Relaxed structures from a DFT study of these cases:
- N on Si's site with added H near the interface of HfO2/SiO2 on Si0.75Ge0.25(001) strained to Si
- N on Si's site near the interface of HfO2/SiO2 on Si0.75Ge0.25(001) strained to Si

They can include metastable forms and reference structures, such as a clean host or a free molecule. Learned potentials proposed many of the starting structures, and made any amorphous part.

A periodic cell (Ge22H4Hf33NO130Si99, charge +1), relaxed in r2SCAN:
289
Lattice="10.8885 0 0 0 10.8885 0 1.0626 -0.3853 38.1647" pbc="T T T"
O 2.813 2.799 0.113
Si 4.027 3.889 0.225
O 8.286 8.167 0.158
Si 9.458 9.295 0.199
Si 1.569 1.775 0.33
Si 1.978 7.081 0.293
Si 4.048 9.421 0.29
Si 7.185 7.004 0.4
Si 7.478 1.829 0.494
Si 9.12 3.599 0.495
Si 0.223 8.162 1.51
Ge 2.804 0.087 1.557
Si 8.495 0.078 1.646
Si 5.65 2.806 1.625
Ge 5.567 8.206 1.639
Ge 8.275 5.413 1.746
Si 3.048 5.534 1.65
Ge 10.928 2.777 1.775
Si 4.26 1.41 2.953
Ge 1.529 4.238 3
Si 9.776 6.82 2.966
Si 1.491 9.553 2.98
Ge 6.995 9.643 2.976
Si 4.31 6.838 3.12
Si 9.74 1.321 3.189
Si 6.885 4.128 3.152
Si 5.589 0.077 4.386
Si 8.312 2.739 4.441
Ge 2.889 2.765 4.384
Si 0.163 5.527 4.443
Si 2.889 8.237 4.381
Ge 8.376 8.189 4.367
Si 0.231 -0.019 4.49
Si 5.623 5.516 4.539
Si 1.53 6.884 5.743
Si 1.539 1.397 5.841
Si 6.955 1.389 5.775
Si 4.236 4.128 5.791
Si 9.689 4.125 5.79
Si 9.711 9.55 5.794
Si 4.255 9.597 5.778
Si 7.01 6.881 5.859
Ge 8.329 0.026 7.177
Si 2.946 0.08 7.197
Ge 5.584 2.742 7.166
Si 11.012 2.747 7.198
Ge 2.87 5.506 7.153
Si 8.371 5.493 7.197
Ge 11.045 8.169 7.183
Si 5.641 8.283 7.201
Si 1.475 4.149 8.516
Si 4.253 6.894 8.499
Ge 1.526 9.608 8.546
Si 4.284 1.404 8.625
Si 9.639 1.402 8.617
Ge 6.964 4.13 8.572
Si 9.683 6.834 8.604
Si 6.976 9.629 8.655
Si 11.01 0.029 9.944
Si 2.878 2.819 9.874
Si 5.596 5.549 9.905
Si 11.053 5.464 9.946
Ge 2.931 8.213 9.958
Si 8.331 8.205 9.971
Si 5.675 0.145 10.086
Ge 8.221 2.701 10.102
Si 4.069 4.368 11.143
Si 1.562 1.401 11.156
Si 9.686 4.11 11.28
Si 1.538 6.816 11.289
Si 6.963 6.822 11.301
Si 4.362 9.563 11.294
Si 9.682 9.55 11.366
Si 6.881 1.44 11.79
Ge 3.067 0.19 12.53
Ge 11.05 2.659 12.548
Ge 8.221 5.336 12.683
Si 11.09 8.172 12.68
Si 2.923 5.573 12.751
Ge 5.675 8.188 12.759
Si 8.368 -0.07 12.9
N 6.008 2.324 13.146
Si 1.71 9.589 13.832
Ge 1.549 4.056 13.901
Si 4.619 1.467 13.964
Si 6.833 3.727 14.034
Si 9.702 6.767 14.01
Si 9.844 1.297 14.102
Si 4.24 6.915 14.2
Ge 7.032 9.44 14.409
Si 2.842 2.558 15.145
Si 10.863 5.17 15.226
Si 0.695 0.199 15.265
Si 8.674 2.887 15.32
Si 5.767 5.548 15.365
Si 3.293 8.8 15.367
Si 5.086 10.471 15.39
O 1.906 1.273 15.532
Si 8.204 7.645 15.593
O 7.13 6.409 15.669
O 9.714 4.095 15.75
H 0.713 5.805 16.334
O 3.124 3.293 16.555
O 8.188 2.112 16.671
O 11.297 10.362 16.704
H 5.317 0.004 16.802
O 5.109 5.337 16.839
O 2.489 8.667 16.816
O 8.792 7.889 17.104
Si 1.283 9.374 17.678
O 6.52 3.534 17.999
Si 2.624 3.321 18.101
Si 7.884 2.674 18.165
O 1.101 3.924 18.2
O 10.081 5.856 18.181
Si 5.336 4.603 18.264
Si 9.765 7.434 18.343
O 11.154 8.259 18.253
O 9.267 3.41 18.628
O 2.683 1.821 18.675
O 3.86 4.14 18.79
Si 10.543 4.428 18.818
O 1.948 10.201 18.893
O 7.435 1.49 19.139
O 5.958 5.541 19.424
Si 2.078 0.726 19.692
O 9.015 7.709 19.774
O 0.586 1.274 20.054
O 6.676 10.049 20.139
Si 7.544 0.52 20.419
O 10.77 4.657 20.385
O 9.146 0.244 20.567
Si 6.4 5.17 20.948
O 2.957 0.57 21.027
Si 10.398 1.016 21.211
O 7.847 4.51 21.203
Si 9.209 7.97 21.373
Hf 6.005 8.786 21.481
O 5.297 4.142 21.584
O 6.398 6.645 21.644
O 10.384 8.931 21.717
O 7.103 1.178 21.816
O 3.264 5.739 21.814
Hf 9.725 4.44 21.99
O 4.151 8.213 22.02
O 10.027 2.394 22.058
O 9.331 6.556 22.219
O 7.874 8.553 22.203
O 2.866 3.123 22.32
Si 3.902 4.348 22.347
O 1.556 7.674 22.302
O 11.043 0.257 22.49
Si 3.022 7.167 22.52
O 5.393 10.266 22.737
Hf 3.16 1.02 22.949
O 11.298 4.796 23.298
Hf 0.699 9.212 23.273
O 2.588 9.938 23.438
Hf 7.59 6.623 23.482
Hf 6.586 0.832 23.704
O 4.913 1.946 23.742
O 1.594 1.798 23.882
O 3.848 4.586 24.004
O 6.477 4.998 23.971
Hf 10.439 1.521 24.115
O 8.866 4.846 24.096
O 8.413 1.967 24.169
O 3.355 7.194 24.196
O 5.886 7.606 24.176
Hf 1.853 3.812 24.327
Hf 4.438 9.181 24.285
O 11.466 7.81 24.811
Hf 10.434 6.013 24.889
O 8.734 7.434 24.937
O 10.64 10.584 24.889
Hf 5.044 5.913 25.136
O 6.218 10.132 25.055
O 3.715 0.325 25.208
Hf 7.506 3.593 25.169
O 11.003 3.058 25.411
O 1.384 5.464 25.62
O 6.584 1.657 25.708
Hf 4.545 2.188 25.88
O 2.718 2.996 26.054
O 5.59 4.001 26.082
Hf 2.157 7.302 26.165
O 3.715 8.759 26.184
O 6.698 6.263 26.476
O 3.763 6.011 26.662
O 8.603 9.754 26.676
O 9.79 5.98 26.762
Hf 6.82 -0.26 26.92
Hf 8.3 7.573 26.935
Hf 10.521 10.408 26.944
O 1.454 0.764 27.007
O 1.279 9.106 27.022
O 7.996 3.746 27.062
Hf 3.018 10.461 27.057
O 9.922 1.441 27.189
Hf 0.936 2.703 27.311
O 4.687 0.877 27.509
O 6.496 8.801 27.718
Hf 6.507 4.905 28.045
O 1.938 6.886 28.224
O 9.974 7.93 28.173
O 7.263 1.119 28.352
O 10.387 3.901 28.36
Hf 8.873 2.483 28.534
O 2.239 3.774 28.477
O 4.902 3.655 28.604
Hf 3.376 5.457 28.646
O 8.022 6.161 28.701
Hf 9.954 5.843 28.905
O 5.221 6.375 29.005
O 2.768 9.705 29.019
O 10.616 10.32 29.03
Hf 0.832 8.5 29.131
Hf 5.592 1.868 29.359
O 0.916 1.854 29.509
Hf 5.761 8.315 29.546
O 7.293 3.458 29.559
O 5.4 10.47 29.815
O 3.724 1.497 30.058
O 11.061 6.931 30.275
O 9.268 1.868 30.433
Hf 2.348 2.957 30.358
O 2.895 5.104 30.536
O 7.377 8.199 30.529
Hf 10.89 0.478 30.741
Hf 3.596 10.35 30.672
O 9.529 4.656 30.895
O 4.396 8.459 31.049
O 0.919 9.353 31.043
O 5.845 2.494 31.398
Hf 7.92 3.234 31.547
O 1.939 0.851 31.762
O 1.047 3.681 31.814
Si 10.568 4.497 32.113
Si 7.702 8.4 32.098
O 3.494 3.375 32.229
O 7.065 4.918 32.232
Hf 11.154 7.861 32.291
O 9.874 0.084 32.44
O 2.382 7.207 32.42
O 9.162 7.838 32.37
O 7.452 9.946 32.478
Hf 2.504 5.178 32.61
Si 4.824 2.595 32.67
O 7.801 1.704 32.797
O 11.224 5.808 32.781
O 6.489 7.583 32.912
O 3.207 9.833 32.861
Si 8.401 0.241 33.082
Si 2.741 0.471 33.148
O 4.253 1.118 33.06
O 4.711 5.936 33.097
Hf 4.045 7.947 33.111
O 9.746 3.584 33.218
Si 6.361 5.931 33.24
O 5.426 3.321 34.007
O 11.19 8.715 34.091
O 1.914 0.78 34.468
O 2.421 5.185 34.581
O 8.253 0.062 34.711
O 7.17 5.834 34.66
Si 9.962 3.434 34.873
O 3.406 7.601 34.979
O 11.488 2.886 35.225
O 8.774 2.508 35.43
O 9.623 4.912 35.427
O 9.246 7.468 35.41
O 3.471 2.543 35.502
Si 5.097 2.799 35.528
Si 10.747 8.134 35.517
Si 1.938 1.964 35.581
Si 8.473 6.058 35.609
Si 2.426 6.441 35.593
Si 7.789 1.241 35.71
O 6.176 1.569 35.676
O 11.81 6.976 35.9
O 5.425 3.792 36.791
O 10.796 9.212 36.774
O 1.835 1.278 37.053
O 2.836 5.871 37.074
O 7.857 5.989 37.118
O 8.098 0.781 37.227
H 5.764 9.613 37.253
H 10.69 3.661 37.35
O 3.991 7.942 37.992

A periodic cell (Ge22H4Hf33NO130Si99, charge +1), relaxed in r2SCAN:
289
Lattice="10.8885 0 0 0 10.8885 0 1.0626 -0.3853 38.1647" pbc="T T T"
O 2.838 2.802 0.112
Si 4.047 3.896 0.234
O 8.303 8.17 0.156
Si 9.474 9.299 0.211
Si 1.59 1.782 0.34
Si 1.992 7.089 0.304
Si 4.061 9.426 0.299
Si 7.199 7.01 0.411
Si 7.496 1.832 0.504
Si 9.135 3.604 0.504
Si 0.239 8.17 1.521
Ge 2.821 0.093 1.564
Si 5.673 2.814 1.633
Ge 5.582 8.212 1.642
Si 8.514 0.083 1.655
Si 3.065 5.542 1.655
Ge 0.061 2.787 1.779
Ge 8.295 5.422 1.752
Si 4.28 1.42 2.96
Ge 1.547 4.248 3.013
Si 9.796 6.823 2.981
Si 1.513 9.56 2.994
Ge 7.009 9.648 2.985
Si 4.327 6.847 3.129
Si 9.764 1.33 3.197
Si 6.916 4.13 3.166
Si 5.611 0.094 4.386
Ge 2.908 2.772 4.388
Si 2.912 8.246 4.396
Ge 8.387 8.19 4.369
Si 0.254 -0.005 4.499
Si 8.353 2.752 4.461
Si 0.19 5.541 4.455
Si 5.639 5.515 4.539
Si 6.978 1.405 5.78
Si 4.252 4.133 5.802
Si 9.742 4.133 5.828
Si 1.559 6.887 5.765
Si 4.279 9.623 5.788
Si 9.728 9.553 5.787
Si 1.562 1.413 5.859
Si 7.022 6.874 5.861
Ge 8.353 0.032 7.165
Si 2.97 0.112 7.216
Ge 5.611 2.753 7.17
Ge 2.892 5.506 7.167
Si 8.386 5.494 7.203
Ge 11.062 8.186 7.174
Si 5.652 8.287 7.185
Si 11.079 2.768 7.257
Si 4.28 6.904 8.497
Ge 1.541 9.626 8.544
Si 9.663 1.397 8.615
Si 1.59 4.133 8.621
Ge 6.975 4.143 8.598
Si 9.71 6.837 8.591
Si 7.006 9.609 8.626
Si 4.316 1.434 8.657
Si 11.052 5.461 9.934
Si 5.627 5.615 9.887
Ge 2.91 8.202 9.933
Si 5.686 0.093 10.043
Si 11.048 0.062 9.954
Si 3.066 2.892 10.03
Si 8.38 8.23 9.958
Ge 8.208 2.65 10.099
Si 1.638 1.424 11.153
Si 9.674 4.083 11.245
Si 1.476 6.854 11.282
Si 7.015 6.855 11.28
Si 4.357 9.533 11.263
Si 9.704 9.573 11.375
Si 4.414 4.406 11.458
Si 6.869 1.322 11.754
Ge 3.039 0.117 12.529
Ge 11.12 2.719 12.511
Ge 8.161 5.242 12.653
Si 2.896 5.679 12.678
Si 11.021 8.141 12.688
Ge 5.673 8.183 12.735
Si 8.32 10.753 12.914
N 5.968 2.118 13.117
Si 6.029 3.916 13.269
Si 1.66 9.55 13.828
Ge 1.649 4.087 13.876
Si 4.599 1.321 13.977
Si 9.899 1.254 13.953
Si 9.651 6.677 14.005
Si 4.162 6.984 14.177
Ge 7.009 9.368 14.444
Si 2.881 2.532 15.12
Si 10.99 5.211 15.212
Si 0.705 0.194 15.257
Si 5.639 5.534 15.281
Si 3.243 8.823 15.399
O 1.873 1.296 15.514
Si 9.102 2.735 15.478
Si 5.088 10.413 15.452
O 7.072 6.279 15.581
Si 8.142 7.53 15.575
O 9.924 4.055 15.85
H 0.791 5.915 16.311
O 3.137 3.247 16.547
O 8.194 2.164 16.652
O 11.27 10.396 16.704
H 5.331 -0.017 16.85
O 5.066 5.271 16.785
O 2.434 8.663 16.842
O 8.693 7.773 17.103
Si 1.224 9.38 17.686
O 6.522 3.537 17.992
Si 2.628 3.284 18.088
Si 7.877 2.694 18.191
O 1.108 3.901 18.189
Si 5.318 4.595 18.235
O 10.1 5.835 18.178
O 11.062 8.277 18.214
Si 9.709 7.399 18.332
O 9.281 3.394 18.622
O 2.67 1.786 18.665
O 3.857 4.109 18.779
Si 10.564 4.416 18.825
O 1.878 10.186 18.918
O 7.434 1.474 19.113
O 5.936 5.544 19.39
Si 2.051 0.715 19.702
O 8.978 7.678 19.77
O 0.571 1.293 20.063
O 6.665 10.045 20.129
Si 7.531 0.514 20.413
O 10.778 4.639 20.39
O 9.134 0.246 20.555
Si 6.392 5.174 20.917
O 2.938 0.556 21.029
Si 10.379 1.019 21.215
O 7.842 4.508 21.15
Si 9.194 7.962 21.364
Hf 5.993 8.783 21.479
O 5.292 4.149 21.563
O 6.397 6.644 21.62
O 10.377 8.919 21.693
O 7.087 1.181 21.801
O 3.254 5.735 21.804
Hf 9.709 4.438 21.989
O 4.139 8.208 21.996
O 10.005 2.394 22.059
O 9.316 6.55 22.21
O 7.866 8.554 22.199
O 2.87 3.117 22.31
Si 3.899 4.347 22.336
O 1.546 7.669 22.292
O 11.014 0.249 22.49
Si 3.013 7.164 22.509
O 5.381 10.266 22.732
Hf 3.154 1.017 22.952
O 11.288 4.791 23.289
Hf 0.686 9.205 23.263
O 2.574 9.932 23.431
Hf 7.58 6.626 23.479
Hf 6.578 0.83 23.7
O 4.909 1.945 23.738
O 1.581 1.796 23.867
O 3.842 4.587 23.992
O 6.47 4.999 23.959
Hf 10.429 1.516 24.124
O 8.857 4.84 24.082
O 8.403 1.961 24.163
O 3.348 7.196 24.184
O 5.876 7.608 24.158
Hf 1.846 3.811 24.32
Hf 4.426 9.183 24.283
O 11.456 7.805 24.801
Hf 10.426 6.008 24.886
O 8.727 7.429 24.931
O 10.636 10.579 24.889
Hf 5.036 5.912 25.129
O 6.21 10.132 25.05
O 3.705 0.323 25.196
Hf 7.495 3.59 25.164
O 10.999 3.057 25.407
O 1.379 5.462 25.609
O 6.577 1.656 25.703
Hf 4.539 2.185 25.88
O 2.713 2.994 26.043
O 5.582 3.999 26.069
Hf 2.149 7.299 26.161
O 3.709 8.757 26.178
O 6.693 6.261 26.465
O 3.756 6.01 26.653
O 8.596 9.754 26.671
O 9.788 5.98 26.758
Hf 6.812 -0.262 26.919
Hf 8.295 7.572 26.934
Hf 10.514 10.404 26.947
O 1.45 0.762 27.003
O 1.274 9.103 27.017
O 7.99 3.745 27.053
Hf 3.01 10.457 27.057
O 9.918 1.439 27.183
Hf 0.934 2.702 27.313
O 4.683 0.869 27.501
O 6.493 8.798 27.715
Hf 6.505 4.906 28.041
O 1.935 6.885 28.218
O 9.97 7.932 28.168
O 7.259 1.12 28.346
O 10.384 3.902 28.354
Hf 8.871 2.482 28.531
O 2.241 3.773 28.471
O 4.905 3.65 28.594
Hf 3.373 5.458 28.645
O 8.019 6.164 28.694
Hf 9.952 5.844 28.906
O 5.22 6.374 28.998
O 2.765 9.707 29.016
O 10.615 10.321 29.029
Hf 0.83 8.5 29.132
Hf 5.593 1.869 29.363
O 0.918 1.856 29.503
Hf 5.762 8.315 29.549
O 7.296 3.463 29.555
O 5.401 10.472 29.811
O 3.724 1.498 30.052
O 11.061 6.931 30.269
O 9.271 1.87 30.426
Hf 2.35 2.959 30.359
O 2.897 5.104 30.532
O 7.378 8.201 30.529
Hf 10.893 0.48 30.742
Hf 3.596 10.35 30.673
O 9.535 4.659 30.892
O 4.395 8.46 31.044
O 0.921 9.355 31.04
O 5.847 2.499 31.395
Hf 7.924 3.239 31.549
O 1.942 0.854 31.76
O 1.051 3.684 31.812
Si 10.572 4.501 32.113
Si 7.707 8.402 32.099
O 3.5 3.378 32.227
O 7.07 4.923 32.233
Hf 11.16 7.866 32.301
O 9.878 0.089 32.437
O 2.389 7.209 32.419
O 9.168 7.84 32.364
O 7.459 9.949 32.478
Hf 2.511 5.181 32.617
Si 4.83 2.599 32.673
O 7.805 1.706 32.789
O 11.23 5.811 32.778
O 6.494 7.587 32.913
O 3.209 9.836 32.856
O 4.258 1.118 33.05
Si 8.405 0.245 33.084
Si 2.746 0.475 33.148
O 4.718 5.939 33.098
Hf 4.05 7.949 33.118
O 9.751 3.588 33.216
Si 6.368 5.934 33.246
O 5.435 3.322 34.007
O 11.193 8.72 34.094
O 1.924 0.785 34.469
O 2.43 5.192 34.583
O 8.259 0.069 34.712
O 7.178 5.838 34.663
Si 9.972 3.439 34.876
O 3.411 7.605 34.978
O 11.499 2.889 35.221
O 8.783 2.512 35.425
O 9.632 4.917 35.423
O 9.252 7.474 35.409
O 3.482 2.549 35.496
Si 5.108 2.804 35.535
Si 10.752 8.14 35.526
Si 1.949 1.968 35.588
Si 8.482 6.063 35.617
Si 2.432 6.446 35.602
Si 7.799 1.245 35.718
O 6.187 1.573 35.676
O 11.815 6.978 35.894
O 5.44 3.799 36.793
O 10.81 9.215 36.78
O 1.853 1.285 37.059
O 2.843 5.881 37.079
O 7.871 5.993 37.125
O 8.115 0.788 37.231
H 5.778 9.618 37.261
H 10.699 3.662 37.354
O 4.005 7.946 37.992

A periodic cell (Ge22H4Hf33NO130Si99, charge +1), relaxed in r2SCAN:
289
Lattice="10.8885 0 0 0 10.8885 0 1.0626 -0.3853 38.1647" pbc="T T T"
O 2.805 2.81 0.101
O 8.277 8.18 0.146
Si 4.016 3.902 0.212
Si 9.447 9.309 0.189
Si 1.559 1.789 0.323
Si 1.965 7.095 0.288
Si 4.031 9.438 0.28
Si 7.175 7.018 0.391
Si 7.464 1.847 0.487
Si 9.106 3.618 0.487
Si 0.21 8.18 1.504
Ge 2.789 0.103 1.554
Si 8.482 0.095 1.629
Si 5.636 2.827 1.618
Si 3.042 5.545 1.636
Ge 5.555 8.223 1.625
Ge 8.266 5.433 1.744
Ge 10.918 2.795 1.766
Si 4.246 1.431 2.945
Ge 1.522 4.257 2.984
Si 9.767 6.839 2.962
Si 1.475 9.57 2.975
Ge 6.982 9.662 2.957
Si 6.867 4.151 3.144
Si 4.298 6.853 3.102
Si 9.722 1.338 3.172
Si 5.577 0.096 4.368
Ge 2.871 2.783 4.384
Si 8.294 2.758 4.422
Si 0.163 5.544 4.429
Si 2.876 8.244 4.364
Ge 8.361 8.216 4.358
Si 0.205 0.001 4.48
Si 5.61 5.543 4.536
Si 1.522 6.899 5.739
Si 4.245 9.607 5.747
Si 1.5 1.421 5.832
Si 6.94 1.407 5.759
Si 9.681 4.139 5.758
Si 4.217 4.157 5.784
Si 9.694 9.57 5.794
Si 6.992 6.925 5.851
Si 2.91 0.072 7.144
Si 8.386 5.534 7.145
Ge 8.309 0.049 7.182
Ge 5.575 2.76 7.152
Si 10.965 2.768 7.204
Ge 2.854 5.532 7.158
Ge 11.032 8.187 7.177
Si 5.626 8.336 7.209
Si 4.234 1.389 8.549
Si 1.451 4.153 8.506
Ge 6.991 4.181 8.495
Si 4.269 6.916 8.491
Ge 1.524 9.611 8.541
Si 9.597 1.415 8.65
Si 9.679 6.844 8.598
Si 6.96 9.684 8.691
Si 2.859 2.816 9.794
Si 5.601 5.556 9.832
Si 11.013 0.034 9.954
Si 11.046 5.475 9.953
Ge 2.935 8.227 9.964
Si 8.32 8.206 9.973
Si 5.626 0.242 10.112
Ge 8.139 2.75 10.13
Si 1.592 1.407 11.142
Si 4.407 4.012 11.094
Si 9.674 4.111 11.289
Si 1.615 6.754 11.299
Si 6.957 6.79 11.282
Si 4.372 9.586 11.302
Si 9.698 9.528 11.36
Si 6.112 2.231 11.544
Ge 11.064 2.647 12.541
Ge 3.087 0.206 12.569
Si 3.086 5.406 12.636
Ge 8.211 5.321 12.718
Si 11.128 8.134 12.684
Ge 5.678 8.162 12.743
Si 8.39 -0.117 12.905
N 6.003 2.331 13.354
Si 1.744 9.56 13.834
Ge 1.631 4.015 13.859
Si 9.744 6.724 14.022
Si 9.858 1.241 14.06
Si 4.642 1.404 14.109
Si 6.883 3.712 14.165
Si 4.27 6.824 14.156
Ge 7.072 9.399 14.37
Si 2.833 2.51 15.197
Si 10.952 5.13 15.214
Si 0.71 0.146 15.284
Si 8.763 2.837 15.353
Si 5.812 5.547 15.414
Si 3.311 8.711 15.359
Si 5.136 10.355 15.436
O 1.86 1.261 15.612
Si 8.261 7.62 15.617
O 7.157 6.424 15.747
O 9.83 4.03 15.754
H 0.789 5.772 16.327
O 3.099 3.306 16.577
O 8.27 2.077 16.708
O 11.295 10.285 16.705
O 2.5 8.607 16.809
H 5.376 -0.164 16.86
O 5.107 5.356 16.871
O 8.848 7.913 17.116
Si 1.311 9.329 17.685
O 6.542 3.524 17.957
Si 2.634 3.314 18.132
Si 7.905 2.666 18.179
O 1.115 3.918 18.249
O 10.09 5.843 18.167
Si 5.357 4.585 18.272
O 11.199 8.224 18.304
Si 9.795 7.422 18.361
O 2.7 1.809 18.688
O 9.273 3.414 18.665
O 3.888 4.115 18.811
Si 10.552 4.431 18.84
O 1.99 10.184 18.872
O 7.427 1.498 19.159
O 5.994 5.506 19.435
Si 2.096 0.701 19.691
O 9.029 7.688 19.784
O 0.598 1.234 20.046
O 6.68 10.043 20.145
Si 7.547 0.514 20.427
O 10.77 4.69 20.403
O 9.15 0.238 20.565
O 2.966 0.547 21.033
Si 6.409 5.154 20.968
Si 10.409 1.002 21.208
O 7.852 4.494 21.236
Si 9.217 7.958 21.383
Hf 6.009 8.779 21.487
O 5.3 4.129 21.596
O 6.401 6.634 21.65
O 10.389 8.925 21.721
O 7.113 1.167 21.827
O 3.267 5.729 21.819
O 10.045 2.385 22.049
Hf 9.732 4.431 22.005
O 4.154 8.203 22.017
O 9.339 6.55 22.235
O 7.879 8.543 22.207
O 2.869 3.112 22.323
O 1.56 7.665 22.305
Si 3.903 4.338 22.353
O 11.05 0.248 22.493
Si 3.026 7.159 22.522
O 5.396 10.258 22.743
Hf 3.165 1.01 22.954
O 11.304 4.79 23.309
Hf 0.703 9.204 23.277
O 2.592 9.928 23.443
Hf 7.595 6.617 23.489
Hf 6.59 0.823 23.712
O 4.918 1.938 23.745
O 1.599 1.789 23.888
O 3.85 4.576 24.009
O 6.48 4.992 23.976
Hf 10.445 1.512 24.115
O 8.871 4.84 24.106
O 8.419 1.964 24.169
O 3.359 7.187 24.198
O 5.889 7.601 24.177
Hf 1.856 3.803 24.336
Hf 4.441 9.174 24.29
O 11.47 7.803 24.815
Hf 10.438 6.009 24.897
O 8.737 7.43 24.943
O 10.64 10.577 24.891
Hf 5.046 5.907 25.138
O 6.22 10.125 25.062
O 3.717 0.319 25.209
Hf 7.51 3.587 25.172
O 11.006 3.048 25.414
O 1.386 5.456 25.63
O 6.59 1.651 25.712
Hf 4.548 2.184 25.881
O 2.722 2.988 26.061
O 5.593 3.994 26.084
Hf 2.16 7.296 26.17
O 3.717 8.754 26.188
O 6.699 6.26 26.477
O 3.766 6.006 26.665
O 8.602 9.751 26.68
O 9.791 5.976 26.767
Hf 6.82 -0.264 26.927
Hf 8.299 7.57 26.94
Hf 10.521 10.403 26.947
O 1.453 0.758 27.008
O 1.28 9.101 27.023
O 7.997 3.743 27.065
Hf 3.017 10.457 27.058
O 9.921 1.435 27.193
Hf 0.936 2.697 27.316
O 4.688 0.873 27.51
O 6.496 8.796 27.72
Hf 6.507 4.902 28.046
O 1.942 6.884 28.227
O 9.975 7.928 28.174
O 7.263 1.116 28.357
O 10.388 3.897 28.362
Hf 8.873 2.479 28.536
O 2.238 3.771 28.479
O 4.901 3.653 28.605
Hf 3.378 5.452 28.649
O 8.021 6.159 28.703
Hf 9.953 5.839 28.907
O 5.221 6.371 29.008
O 2.766 9.704 29.02
O 10.615 10.317 29.032
Hf 0.833 8.497 29.132
Hf 5.591 1.866 29.36
O 0.914 1.85 29.506
Hf 5.759 8.312 29.547
O 7.292 3.455 29.559
O 5.399 10.468 29.816
O 3.722 1.495 30.057
O 11.062 6.927 30.274
O 9.268 1.868 30.435
Hf 2.344 2.954 30.359
O 2.894 5.101 30.538
O 7.376 8.199 30.527
Hf 10.888 0.476 30.742
Hf 3.595 10.349 30.672
O 9.525 4.657 30.891
O 4.392 8.457 31.048
O 0.917 9.351 31.043
O 5.841 2.494 31.396
Hf 7.917 3.233 31.547
O 1.936 0.851 31.76
O 1.041 3.68 31.811
Si 10.563 4.498 32.109
Si 7.699 8.397 32.097
O 3.487 3.371 32.228
O 7.059 4.919 32.227
Hf 11.15 7.859 32.29
O 9.869 0.082 32.439
O 2.378 7.206 32.419
O 9.158 7.833 32.368
O 7.449 9.943 32.479
Hf 2.499 5.177 32.61
Si 4.819 2.595 32.667
O 7.795 1.701 32.793
O 11.219 5.806 32.78
O 6.483 7.582 32.908
O 3.203 9.833 32.859
Si 8.396 0.239 33.081
Si 2.737 0.471 33.146
O 4.25 1.116 33.057
O 4.705 5.935 33.095
Hf 4.041 7.946 33.11
O 9.737 3.585 33.211
Si 6.355 5.929 33.236
O 5.421 3.325 34
O 11.185 8.719 34.085
O 1.908 0.78 34.464
O 2.415 5.188 34.581
O 8.246 0.065 34.711
O 7.164 5.834 34.655
Si 9.953 3.437 34.867
O 3.4 7.603 34.976
O 11.478 2.887 35.216
O 8.762 2.515 35.422
O 9.618 4.916 35.419
O 9.239 7.473 35.402
O 3.461 2.548 35.491
Si 5.087 2.803 35.52
Si 10.74 8.139 35.51
Si 1.929 1.967 35.574
Si 8.468 6.062 35.602
Si 2.417 6.445 35.59
Si 7.777 1.247 35.704
O 6.164 1.572 35.667
O 11.802 6.982 35.894
O 5.417 3.801 36.778
O 10.788 9.222 36.763
O 1.825 1.285 37.047
O 2.825 5.88 37.072
O 7.852 5.994 37.111
O 8.082 0.795 37.222
H 5.741 9.633 37.24
H 10.676 3.68 37.342
O 3.977 7.955 37.984
